Relaxed surfaces of Zr11N10Hg4 (P-3m1)

Miller indices refer to the conventional cell with roughly a = 3.3 Å, c = 39.4 Å. A slab's termination, or an adsorbate's site, needn't be the most stable one. Unless it was free, the lattice is the bulk crystal's, which may come from another functional.

A (0001) slab (4 Hg, 10 N and 11 Zr atoms), relaxed in r2SCAN:
25
Lattice="3.2577 0 0 -1.6289 2.8213 0 0 0 51.6349" pbc="T T F"
Hg 0 1.881 7.396
Hg 0 1.881 10.305
Zr 1.629 0.94 12.694
N 0 0 13.941
Zr 0 1.881 15.234
N 1.629 0.94 16.587
Zr 0 0 17.921
N 0 1.881 19.216
Zr 1.629 0.94 20.532
N 0 0 21.862
Zr 0 1.881 23.183
N 1.629 0.94 24.496
Zr 0 0 25.817
N 0 1.881 27.139
Zr 1.629 0.94 28.452
N 0 0 29.772
Zr 0 1.881 31.103
N 1.629 0.94 32.418
Zr 0 0 33.714
N 0 1.881 35.048
Zr 1.629 0.94 36.401
N 0 0 37.694
Zr 0 1.881 38.94
Hg 1.629 0.94 41.33
Hg 1.629 0.94 44.239

A (01-13) slab (16 Hg, 40 N and 44 Zr atoms), relaxed in r2SCAN with the first 36 atoms held:
100
Lattice="3.2577 0 0 -1.6289 40.1504 0 0 0 25.9343" pbc="T T F"
N 0 38.662 10.947
N 1.629 33.305 11.14
Zr 0 10.738 11.197
N 0 27.943 11.335
Zr 1.629 5.365 11.393
Zr 0 0 11.588
N 1.629 12.207 11.842
Zr 0 34.786 11.783
N 0 6.845 12.036
Zr 1.629 29.412 11.98
N 1.629 1.489 12.229
Hg 1.629 18.897 12.323
N 1.629 36.284 12.422
Zr 0 13.606 12.502
N 0 30.934 12.614
Zr 1.629 8.314 12.681
Zr 0 2.972 12.871
Hg 1.629 16.137 12.919
Hg 1.629 24.608 13.016
Zr 0 37.773 13.063
N 0 9.811 13.321
Zr 1.629 32.431 13.253
Zr 0 27.139 13.432
N 1.629 4.461 13.512
Hg 1.629 21.848 13.611
N 1.629 39.256 13.705
N 0 33.9 13.898
Zr 1.629 11.333 13.954
N 1.629 28.538 14.092
Zr 0 5.959 14.151
Zr 1.629 0.595 14.346
Zr 1.629 35.381 14.541
N 0 12.802 14.6
Zr 0 30.007 14.738
N 1.629 7.44 14.794
N 0 2.083 14.987
Hg 1.614 23.567 7.306
Zr 0 36.696 7.752
Hg 1.183 20.768 7.919
Zr 1.628 31.288 7.933
Zr -0.005 25.996 8.033
N 0 8.9 8.066
N 1.629 38.092 8.132
N 1.629 3.508 8.243
N 0 32.685 8.351
Zr 1.629 10.063 8.519
N 1.626 27.342 8.499
Zr 0 4.667 8.702
Zr 0 39.487 8.946
Zr 1.629 34.118 9.038
N 0.003 11.715 9.057
Zr -0.002 28.749 9.23
N 1.629 6.256 9.335
Hg 0.409 18.196 9.264
N 0 0.842 9.471
N 0 35.678 9.668
Zr 0 7.695 9.771
Zr 1.633 12.962 9.753
Zr 1.629 2.304 9.946
N 1.628 30.316 9.869
Hg 0.02 15.49 10.032
Hg -0.002 23.922 10.233
Zr 1.629 37.152 10.321
N 1.629 9.194 10.515
Zr 0 31.802 10.512
N 0 3.828 10.7
Zr 1.625 26.478 10.672
Hg -0.307 21.169 10.774
Hg 0.307 19.576 15.16
N 0 36.917 15.234
Zr 1.633 14.267 15.262
Zr 0 8.943 15.422
N 1.629 31.551 15.419
Zr 1.629 3.593 15.613
Hg 0.002 16.823 15.701
Hg -0.02 25.255 15.903
Zr 1.629 38.442 15.988
N 1.63 10.429 16.065
Zr 1.625 27.784 16.181
Zr 0 33.05 16.163
N 0 5.067 16.266
N 0 39.903 16.463
N 1.629 34.489 16.6
Zr 0.002 11.996 16.704
Hg -0.409 22.55 16.67
Zr 1.629 6.627 16.897
N -0.003 29.03 16.878
Zr 0 1.258 16.989
Zr 0 36.078 17.232
N 1.632 13.403 17.435
Zr 1.629 30.682 17.416
N 0 8.06 17.584
N 1.629 37.237 17.692
N 1.629 2.653 17.803
Zr 0.005 14.749 17.901
N 0 31.845 17.868
Zr 1.63 9.457 18.001
Hg 2.075 19.977 18.016
Zr 0 4.05 18.182
Hg 1.643 17.178 18.628

A (01-13) slab (16 Hg, 40 N and 44 Zr atoms), relaxed in r2SCAN with the first 36 atoms held:
100
Lattice="3.2577 0 0 -1.6289 40.1504 0 0 0 26.2229" pbc="T T F"
N 0 39.851 11.092
Zr 0 11.928 11.341
N 1.629 34.495 11.285
Zr 1.629 6.554 11.538
N 0 29.133 11.479
Zr 0 1.189 11.733
Zr 0 35.975 11.927
N 1.629 13.397 11.986
Zr 1.629 30.602 12.124
N 0 8.034 12.181
N 1.629 2.678 12.374
Hg 1.629 20.086 12.468
Zr 0 14.795 12.647
N 1.629 37.473 12.566
Zr 1.629 9.504 12.826
N 0 32.124 12.758
Zr 0 4.161 13.016
Hg 1.629 17.326 13.063
Hg 1.629 25.798 13.16
Zr 0 38.963 13.207
Zr 1.629 33.62 13.397
N 0 11 13.465
Zr 0 28.329 13.576
N 1.629 5.651 13.657
N 0 0.295 13.849
Hg 1.629 23.038 13.755
N 0 35.09 14.042
Zr 1.629 12.522 14.099
N 1.629 29.728 14.237
Zr 0 7.149 14.296
Zr 1.629 1.784 14.49
N 0 13.991 14.744
Zr 1.629 36.57 14.685
N 1.629 8.629 14.938
Zr 0 31.196 14.882
N 0 3.273 15.131
Hg 1.614 24.767 7.453
Zr 0 3.109 7.744
N 1.629 4.508 8.119
Hg 1.18 21.964 8.072
Zr 1.628 32.529 8.089
N 0.001 10.077 8.213
Zr -0.006 27.199 8.178
N 0 33.93 8.471
N 1.625 28.543 8.641
N 1.629 39.422 8.593
Zr 1.629 11.247 8.668
Zr 1.629 0.463 8.907
Zr 0 5.894 8.921
N 0.003 12.891 9.194
Zr 1.629 35.326 9.287
N 1.629 7.412 9.421
Hg 0.427 19.377 9.407
Zr -0.002 29.957 9.377
N 0 2.097 9.634
N 0 36.833 9.829
Zr 0 8.856 9.896
Zr 1.633 14.143 9.897
N 1.628 31.512 10.016
Hg 0.023 16.673 10.174
Zr 1.629 3.571 10.312
Zr 1.629 38.289 10.31
Hg -0.006 25.112 10.379
N 1.629 10.373 10.661
Zr 0 32.99 10.652
Zr 1.624 27.665 10.808
N 0 5.073 10.926
Hg -0.323 22.359 10.916
Hg 0.323 20.765 15.307
N 0 38.051 15.297
Zr 1.633 15.459 15.414
Zr 0 10.134 15.571
N 1.628 32.751 15.562
Hg 0.006 18.012 15.844
Zr 1.629 4.835 15.913
Zr 1.628 39.553 15.91
Hg -0.023 26.451 16.048
N 1.63 11.612 16.207
Zr 1.624 28.981 16.326
Zr 0 34.268 16.327
N 0 6.291 16.394
N 1.629 0.876 16.589
Zr 0.002 13.167 16.846
Hg -0.427 23.747 16.816
N 1.628 35.712 16.802
Zr 1.629 7.798 16.936
N -0.003 30.233 17.029
Zr 0 2.511 17.316
Zr 0 37.23 17.302
N 1.629 3.702 17.63
N 1.632 14.581 17.582
Zr 1.628 31.877 17.554
N 0 9.194 17.752
Zr 0.006 15.925 18.045
N -0.001 33.047 18.01
Zr 1.63 10.595 18.134
N 1.629 38.616 18.104
Hg 2.077 21.16 18.151
Zr 0 40.015 18.478
Hg 1.643 18.357 18.77

A (01-12) slab (16 Hg, 40 N and 44 Zr atoms), relaxed in r2SCAN with the first 36 atoms held:
100
Lattice="3.2577 0 0 0 39.6517 0 0 0 26.0059" pbc="T T F"
N 0 35.737 11.034
N 1.629 1.441 11.214
Hg 0 21.253 11.216
N 0 6.797 11.394
Zr 1.629 26.544 11.406
N 1.629 12.16 11.573
Zr 0 31.835 11.595
Zr 1.629 37.178 11.777
Zr 0 2.875 11.958
Zr 1.629 8.218 12.14
N 0 27.893 12.162
Zr 0 13.509 12.329
N 1.629 33.256 12.341
Hg 1.629 18.8 12.519
N 0 38.613 12.521
N 1.629 4.317 12.701
N 0 9.667 12.882
Hg 1.629 16.005 12.921
Zr 1.629 29.314 12.908
Zr 0 34.688 13.085
Zr 1.629 0.401 13.264
Zr 0 5.767 13.443
Zr 1.629 11.141 13.62
Hg 1.629 24.45 13.607
N 0 30.788 13.646
N 1.629 36.138 13.827
N 0 1.842 14.007
Hg 1.629 21.654 14.009
N 1.629 7.199 14.187
Zr 0 26.945 14.198
N 0 12.561 14.366
Zr 1.629 32.236 14.388
Zr 0 37.579 14.57
Zr 1.629 3.277 14.751
Zr 0 8.62 14.933
N 1.629 28.295 14.954
Zr 0 33.942 7.723
Hg 1.629 23.79 7.845
Zr 1.629 39.294 7.871
Zr 0 4.987 8.057
Zr 1.629 10.347 8.251
Hg 1.629 20.92 8.33
N 0 30.118 8.332
N 1.629 35.314 8.254
N 0 1.005 8.411
N 1.629 6.359 8.587
N 0 11.776 8.712
Zr 0 26.166 8.742
Zr 1.629 31.255 8.718
Zr 0 36.691 8.992
Zr 1.629 2.381 9.166
Zr 0 7.725 9.347
N 1.629 27.459 9.305
Zr 1.629 13.029 9.528
Hg 0 18.343 9.468
N 0 32.878 9.555
N 1.629 38.208 9.729
N 0 3.902 9.916
Hg 0 15.537 9.992
Zr 0 28.883 10.031
N 1.629 9.248 10.096
Zr 1.629 34.294 10.357
Zr 0 39.635 10.512
Zr 1.629 5.335 10.686
Hg 0 24.022 10.804
Zr 0 10.714 10.851
N 1.629 30.406 10.856
Zr 1.629 13.973 15.088
N 0 33.674 15.161
Hg 0 19.307 15.394
N 1.629 39.019 15.376
N 0 4.725 15.554
N 1.629 10.06 15.703
Hg 0 16.509 15.714
Zr 0 29.728 15.664
Zr 1.629 35.111 15.993
Zr 0 0.809 16.196
Zr 1.629 6.177 16.383
N 1.629 31.177 16.42
Zr 0 11.601 16.515
Hg 0 24.908 16.52
N 0 36.541 16.528
N 1.629 2.249 16.727
N 0 7.617 16.896
Zr 1.629 27.409 16.986
Hg 0 22.124 17.092
N 1.629 13.03 17.206
Zr 0 32.749 17.289
Zr 1.629 38.049 17.319
Zr 0 3.759 17.5
Zr 1.629 9.162 17.678
N 1.629 33.914 17.671
Zr 0 14.338 17.755
N 0 28.658 17.79
N 0 39.178 17.847
N 1.629 4.891 18.026
N 0 10.275 18.181
Hg 1.629 19.569 18.279
Zr 1.629 30.082 18.266
Hg 1.629 16.693 18.681

A (01-11) slab (16 Hg, 40 N and 44 Zr atoms), relaxed in r2SCAN with the first 41 atoms held:
100
Lattice="3.2577 0 0 -1.6289 39.3495 0 0 0 25.9798" pbc="T T F"
N 0 12.253 10.873
N 0 38.37 10.882
Hg 1.629 24.165 10.96
Zr 0 8.281 11.159
Hg 1.629 21.349 11.162
Zr 0 34.415 11.166
N 0 4.35 11.441
N 0 30.485 11.448
Zr 0 0.405 11.725
Zr 1.629 13.546 11.723
Zr 0 26.613 11.727
N 1.629 9.674 12.002
N 1.629 35.809 12.009
Zr 1.629 5.743 12.284
Hg 0 18.81 12.288
Zr 1.629 31.877 12.291
Hg 0 15.993 12.49
N 1.629 1.789 12.568
N 1.629 27.905 12.577
Zr 0 11.092 12.842
Zr 0 37.194 12.852
N 0 7.119 13.128
N 0 33.242 13.136
Zr 0 3.167 13.412
Zr 0 29.269 13.421
N 1.629 12.456 13.687
N 1.629 38.572 13.696
Hg 0 24.368 13.774
Zr 1.629 8.484 13.973
Hg 0 21.551 13.976
Zr 1.629 34.617 13.98
N 1.629 4.552 14.255
N 1.629 30.687 14.262
Zr 1.629 0.607 14.539
Zr 0 13.748 14.537
Zr 1.629 26.815 14.541
N 0 9.876 14.816
N 0 36.011 14.823
Zr 0 5.946 15.098
Hg 1.629 19.012 15.102
Zr 0 32.079 15.105
N 0 6.918 7.802
N 0 33.029 7.793
Zr 0.001 28.881 7.923
Zr 0 2.79 7.998
Hg 0.01 24.062 8.023
Hg -0.338 21.228 8.226
N 1.63 12.262 8.328
N 1.629 38.294 8.348
Zr 1.629 8.026 8.385
Zr 1.629 34.126 8.397
N 1.629 4.093 8.652
N 1.63 30.215 8.656
Zr 1.629 0.074 8.819
Zr 0.002 13.307 8.889
Zr 1.63 26.452 8.853
Hg 1.948 18.599 9.236
N 0.001 9.457 9.28
Zr 0 31.626 9.339
N 0 35.595 9.27
Zr 0 5.508 9.353
Hg 1.632 15.807 9.598
N 0 1.608 9.764
N 0.001 27.694 9.764
Zr 1.629 36.958 9.923
Zr 1.63 10.874 9.955
N 1.629 6.94 10.266
N 1.629 33.025 10.26
Zr 1.629 29.039 10.62
Zr 1.629 2.962 10.664
Hg 1.625 16.185 15.278
N 0 1.987 15.396
N 0 28.098 15.452
Zr 1.629 37.401 15.623
Zr 1.629 11.318 15.654
N 1.629 7.329 15.954
N 1.629 33.43 15.967
Zr 1.629 3.41 16.329
Zr 1.63 29.516 16.319
N 0 12.672 16.505
N 0 38.77 16.5
Hg 1.637 24.576 16.682
Zr 0 8.775 16.808
Zr 0.001 34.9 16.8
Hg 2.002 21.785 17.035
N 0 4.828 17.06
N 0 30.945 17.079
Zr 1.628 13.889 17.404
Zr 0.003 27.077 17.414
Zr 0 0.951 17.454
N 1.629 10.095 17.623
N 1.629 36.223 17.642
Zr 1.629 6.125 17.748
Zr 1.629 32.231 17.759
N 1.629 2.085 17.92
Hg -0.362 19.125 18.023
N 1.631 28.126 17.962
Hg 0.008 16.289 18.212
Zr 0.001 11.44 18.344
Zr 0 37.554 18.257
